Relaxed structures: Fm-3m CaF2(111) on R-3m KNdTe2(0001)

8 cells of CaF2(111) on 6 of KNdTe2(0001), with [10-1] along [1-100]; the film is strained by +3.7% and +3.7% in the plane and −3.4% along its normal. The learned potential PET-MAD placed the film on the substrate, for up to three pairs of terminations. DFT then relaxed up to 6 Å on each side of the interface, with the rest of the substrate held and the rest of the film rigid, and the same atoms of each slab alone.

The interface (48 Ca, 96 F, 18 K, 18 Nd and 36 Te atoms), relaxed in r2SCAN+rVV10:
216
Lattice="-6.8934 -3.9799 0 6.8934 -11.9398 0 0 0 57.6" pbc="T T F"
K 2.275 -11.956 7.271
K -0.023 -7.976 7.271
K -2.321 -3.996 7.271
Te -0.024 -13.282 9.222
Te -2.321 -9.302 9.222
Te 2.321 -9.275 9.198
Te -4.619 -5.322 9.222
Te 0.023 -5.295 9.198
Te -2.275 -1.315 9.198
Nd -0.019 -10.626 11.035
Nd 4.612 -10.608 11.03
Nd -2.317 -6.646 11.035
Nd 2.315 -6.628 11.03
Nd -4.615 -2.666 11.035
Nd 0.017 -2.648 11.03
Te 2.298 -11.94 12.845
Te 0 -7.96 12.845
Te 4.596 -7.96 12.845
Te -2.298 -3.98 12.845
Te 2.298 -3.98 12.845
Te 0 0 12.845
K 0 -13.266 15.132
K -2.298 -9.287 15.132
K 2.298 -9.287 15.132
K -4.596 -5.307 15.132
K 0 -5.307 15.132
K -2.298 -1.327 15.132
Te 0 -10.613 17.417
Te 4.596 -10.613 17.417
Te -2.298 -6.633 17.417
Te 2.298 -6.633 17.417
Te -4.596 -2.653 17.417
Te 0 -2.653 17.417
Nd 2.298 -11.94 19.189
Nd 0 -7.96 19.189
Nd 4.596 -7.96 19.189
Nd -2.298 -3.98 19.189
Nd 2.298 -3.98 19.189
Nd 0 0 19.189
Te 0 -13.266 20.961
Te -2.298 -9.287 20.961
Te 2.298 -9.287 20.961
Te -4.596 -5.307 20.961
Te 0 -5.307 20.961
Te -2.298 -1.327 20.961
K 0 -10.613 23.247
K 4.596 -10.613 23.247
K -2.298 -6.633 23.247
K 2.298 -6.633 23.247
K -4.596 -2.653 23.247
K 0 -2.653 23.247
Te 2.298 -11.94 25.533
Te 0 -7.96 25.533
Te 4.596 -7.96 25.533
Te -2.298 -3.98 25.533
Te 2.298 -3.98 25.533
Te 0 0 25.533
Nd -0.022 -13.287 27.297
Nd 4.612 -13.255 27.329
Nd -2.319 -9.284 27.289
Nd 2.319 -9.276 27.322
Nd -4.606 -5.314 27.297
Nd 0.017 -5.293 27.327
Te -0.054 -10.634 29.07
Te 4.618 -10.598 29.108
Te -2.33 -6.64 29.083
Te 2.341 -6.608 29.095
Te -4.628 -2.68 29.087
Te 0.043 -2.626 29.097
K 2.215 -11.943 30.995
K 0.028 -7.972 30.971
K -2.252 -3.934 31.037
F 1.049 -12.346 33.484
F 0.888 -8.395 33.472
F -2.512 -2.51 33.472
F -2.462 -6.317 33.565
F -2.499 -10.357 33.699
F 4.346 -10.409 33.664
F -5.947 -4.396 33.726
F 0.898 -4.412 33.665
Ca -0.213 -14.375 34.249
Ca -0.224 -10.38 34.309
Ca -3.666 -8.387 34.259
Ca 3.252 -8.379 34.265
Ca -0.185 -2.414 34.299
Ca 3.259 -12.371 34.384
Ca -0.228 -6.348 34.379
Ca -3.687 -4.415 34.371
F -1.289 -12.384 35.001
F 5.496 -12.433 35.04
F 2.045 -10.357 35.044
F -1.338 -8.341 35.038
F -4.768 -6.416 35.045
F 2.049 -6.442 35.032
F 2.124 -14.316 35.059
F -1.388 -4.375 35.087
F -0.212 -14.38 36.551
F 3.232 -12.343 36.638
F -0.23 -10.373 36.594
F -3.656 -8.412 36.561
F 3.265 -8.389 36.558
F -0.215 -6.379 36.64
F -3.678 -4.405 36.635
F -0.187 -2.413 36.598
Ca 2.072 -14.356 37.339
Ca -1.356 -12.375 37.311
Ca 5.546 -12.366 37.331
Ca 2.085 -10.361 37.328
Ca -1.37 -8.39 37.325
Ca -4.805 -6.411 37.332
Ca 2.099 -6.4 37.321
Ca -1.359 -4.393 37.349
F 0.924 -12.371 38.044
F 4.396 -10.366 38.05
F 0.949 -8.389 38.042
F -2.518 -6.407 38.05
F -2.505 -2.411 38.048
F -2.512 -10.383 38.051
F -5.964 -4.4 38.059
F 0.95 -4.404 38.055
F 2.087 -14.356 39.632
F -1.359 -12.367 39.632
F 5.534 -12.366 39.632
F 2.087 -10.377 39.632
F -1.359 -8.387 39.632
F -4.806 -6.397 39.632
F 2.087 -6.397 39.632
F -1.359 -4.407 39.632
Ca 0.938 -12.366 40.352
Ca -2.509 -10.376 40.352
Ca 4.385 -10.376 40.352
Ca 0.938 -8.386 40.352
Ca -2.509 -6.396 40.352
Ca -5.956 -4.407 40.352
Ca 0.938 -4.407 40.352
Ca -2.509 -2.417 40.352
F -0.211 -14.358 41.072
F 3.235 -12.368 41.072
F -0.211 -10.378 41.072
F -3.658 -8.388 41.072
F 3.235 -8.388 41.072
F -0.212 -6.398 41.072
F -3.658 -4.408 41.072
F -0.211 -2.418 41.072
F 0.938 -12.367 42.658
F -2.508 -10.377 42.658
F 4.385 -10.377 42.658
F 0.938 -8.387 42.658
F -2.508 -6.397 42.658
F -5.955 -4.407 42.658
F 0.938 -4.407 42.658
F -2.508 -2.417 42.658
Ca -0.211 -14.356 43.378
Ca 3.236 -12.366 43.378
Ca -0.211 -10.376 43.378
Ca -3.658 -8.386 43.378
Ca 3.236 -8.386 43.378
Ca -0.211 -6.396 43.378
Ca -3.658 -4.407 43.378
Ca -0.211 -2.416 43.378
F 2.086 -14.358 44.098
F -1.36 -12.368 44.098
F 5.533 -12.368 44.098
F 2.086 -10.378 44.098
F -1.36 -8.388 44.098
F -4.807 -6.398 44.098
F 2.086 -6.398 44.098
F -1.36 -4.408 44.098
F -0.21 -14.359 45.685
F 3.237 -12.369 45.685
F -0.21 -10.379 45.685
F -3.657 -8.389 45.685
F 3.237 -8.389 45.685
F -0.21 -6.399 45.685
F -3.657 -4.409 45.685
F -0.21 -2.419 45.685
Ca 2.083 -14.358 46.408
Ca -1.363 -12.368 46.408
Ca 5.53 -12.368 46.408
Ca 2.083 -10.378 46.408
Ca -1.363 -8.388 46.408
Ca -4.81 -6.398 46.408
Ca 2.083 -6.398 46.408
Ca -1.363 -4.408 46.408
F 0.939 -12.37 47.136
F -2.508 -10.38 47.136
F 4.386 -10.38 47.136
F 0.939 -8.39 47.136
F -2.508 -6.401 47.136
F -5.955 -4.41 47.136
F 0.939 -4.41 47.136
F -2.508 -2.421 47.136
F 2.092 -14.361 48.691
F -1.355 -12.371 48.691
F 5.539 -12.371 48.691
F 2.092 -10.381 48.691
F -1.355 -8.391 48.691
F -4.801 -6.401 48.691
F 2.092 -6.401 48.691
F -1.355 -4.411 48.691
Ca 0.94 -12.373 49.426
Ca -2.507 -10.383 49.426
Ca 4.386 -10.383 49.426
Ca 0.94 -8.393 49.426
Ca -2.507 -6.403 49.426
Ca -5.954 -4.413 49.426
Ca 0.94 -4.413 49.426
Ca -2.507 -2.423 49.426
F -0.206 -14.361 50.168
F 3.24 -12.371 50.168
F -0.206 -10.381 50.168
F -3.653 -8.391 50.168
F 3.24 -8.391 50.168
F -0.206 -6.401 50.168
F -3.653 -4.411 50.168
F -0.206 -2.421 50.168

The strained slab of Fm-3m CaF2(111) alone (48 Ca and 96 F atoms), relaxed in r2SCAN+rVV10:
144
Lattice="-6.8934 -3.9799 0 6.8934 -11.9398 0 0 0 30.24" pbc="T T F"
F 0.932 -12.366 6.819
F -2.513 -10.378 6.819
F 4.381 -10.375 6.818
F 0.934 -8.387 6.824
F -2.514 -6.397 6.821
F -5.961 -4.407 6.823
F 0.933 -4.407 6.817
F -2.512 -2.419 6.819
Ca -0.218 -14.357 7.561
Ca 3.229 -12.369 7.562
Ca -0.217 -10.378 7.561
Ca -3.665 -8.39 7.562
Ca 3.23 -8.39 7.561
Ca -0.22 -6.399 7.56
Ca -3.661 -4.409 7.56
Ca -0.217 -2.419 7.56
F 2.081 -14.357 8.296
F -1.366 -12.369 8.298
F 5.523 -12.369 8.296
F 2.082 -10.382 8.296
F -1.368 -8.389 8.296
F -4.812 -6.402 8.295
F 2.08 -6.398 8.296
F -1.365 -4.41 8.297
F -0.217 -14.36 9.85
F -0.217 -10.377 9.85
F 3.228 -8.389 9.85
F -3.664 -4.409 9.849
F 3.228 -12.37 9.854
F -3.664 -8.389 9.852
F -0.219 -6.4 9.85
F -0.218 -2.418 9.85
Ca 2.077 -14.361 10.577
Ca -1.369 -12.37 10.577
Ca 5.524 -12.37 10.577
Ca 2.077 -10.38 10.578
Ca -1.37 -8.39 10.577
Ca -4.816 -6.401 10.576
Ca 2.077 -6.4 10.577
Ca -1.369 -4.41 10.578
F 0.928 -12.37 11.299
F -2.517 -10.381 11.3
F 4.376 -10.38 11.299
F 0.929 -8.39 11.3
F -2.517 -6.399 11.3
F -5.963 -4.41 11.3
F 0.927 -4.41 11.3
F -2.517 -2.421 11.299
F 2.077 -14.359 12.886
F -1.369 -12.369 12.886
F 5.524 -12.369 12.886
F 2.077 -10.379 12.886
F -1.369 -8.389 12.886
F -4.816 -6.4 12.886
F 2.077 -6.399 12.886
F -1.369 -4.41 12.886
Ca 0.928 -12.369 13.607
Ca -2.519 -10.379 13.607
Ca 4.375 -10.379 13.607
Ca 0.928 -8.389 13.607
Ca -2.519 -6.399 13.607
Ca -5.966 -4.409 13.607
Ca 0.928 -4.409 13.607
Ca -2.519 -2.419 13.607
F -0.221 -14.361 14.327
F 3.225 -12.371 14.327
F -0.221 -10.381 14.327
F -3.668 -8.391 14.327
F 3.225 -8.391 14.327
F -0.221 -6.401 14.327
F -3.668 -4.411 14.327
F -0.222 -2.421 14.327
F 0.928 -12.369 15.912
F -2.518 -10.379 15.912
F 4.375 -10.379 15.912
F 0.928 -8.389 15.912
F -2.518 -6.399 15.912
F -5.965 -4.41 15.912
F 0.928 -4.41 15.912
F -2.518 -2.42 15.912
Ca -0.221 -14.359 16.632
Ca 3.226 -12.369 16.632
Ca -0.221 -10.379 16.632
Ca -3.668 -8.389 16.632
Ca 3.226 -8.389 16.632
Ca -0.221 -6.399 16.632
Ca -3.668 -4.409 16.632
Ca -0.221 -2.419 16.632
F 2.076 -14.361 17.353
F -1.37 -12.371 17.353
F 5.523 -12.371 17.353
F 2.076 -10.381 17.353
F -1.37 -8.391 17.353
F -4.817 -6.401 17.353
F 2.076 -6.401 17.353
F -1.37 -4.411 17.353
F -0.22 -14.362 18.94
F 3.227 -12.372 18.94
F -0.22 -10.382 18.94
F -3.667 -8.392 18.94
F 3.227 -8.392 18.94
F -0.22 -6.402 18.94
F -3.667 -4.412 18.94
F -0.22 -2.422 18.94
Ca 2.073 -14.361 19.663
Ca -1.373 -12.371 19.663
Ca 5.52 -12.371 19.663
Ca 2.073 -10.381 19.663
Ca -1.374 -8.391 19.663
Ca -4.82 -6.401 19.663
Ca 2.073 -6.401 19.663
Ca -1.373 -4.411 19.663
F 0.929 -12.373 20.391
F -2.518 -10.383 20.391
F 4.376 -10.383 20.391
F 0.929 -8.393 20.391
F -2.518 -6.403 20.391
F -5.965 -4.413 20.391
F 0.929 -4.413 20.391
F -2.518 -2.423 20.391
F 2.082 -14.363 21.945
F -1.365 -12.373 21.945
F 5.529 -12.373 21.945
F 2.082 -10.383 21.945
F -1.365 -8.394 21.945
F -4.811 -6.404 21.945
F 2.082 -6.404 21.945
F -1.365 -4.414 21.945
Ca 0.93 -12.376 22.681
Ca -2.517 -10.386 22.681
Ca 4.376 -10.386 22.681
Ca 0.93 -8.396 22.681
Ca -2.517 -6.406 22.681
Ca -5.964 -4.416 22.681
Ca 0.93 -4.416 22.681
Ca -2.517 -2.426 22.681
F -0.216 -14.364 23.423
F 3.23 -12.374 23.423
F -0.216 -10.384 23.423
F -3.663 -8.394 23.423
F 3.23 -8.394 23.423
F -0.216 -6.404 23.423
F -3.663 -4.414 23.423
F -0.216 -2.424 23.423
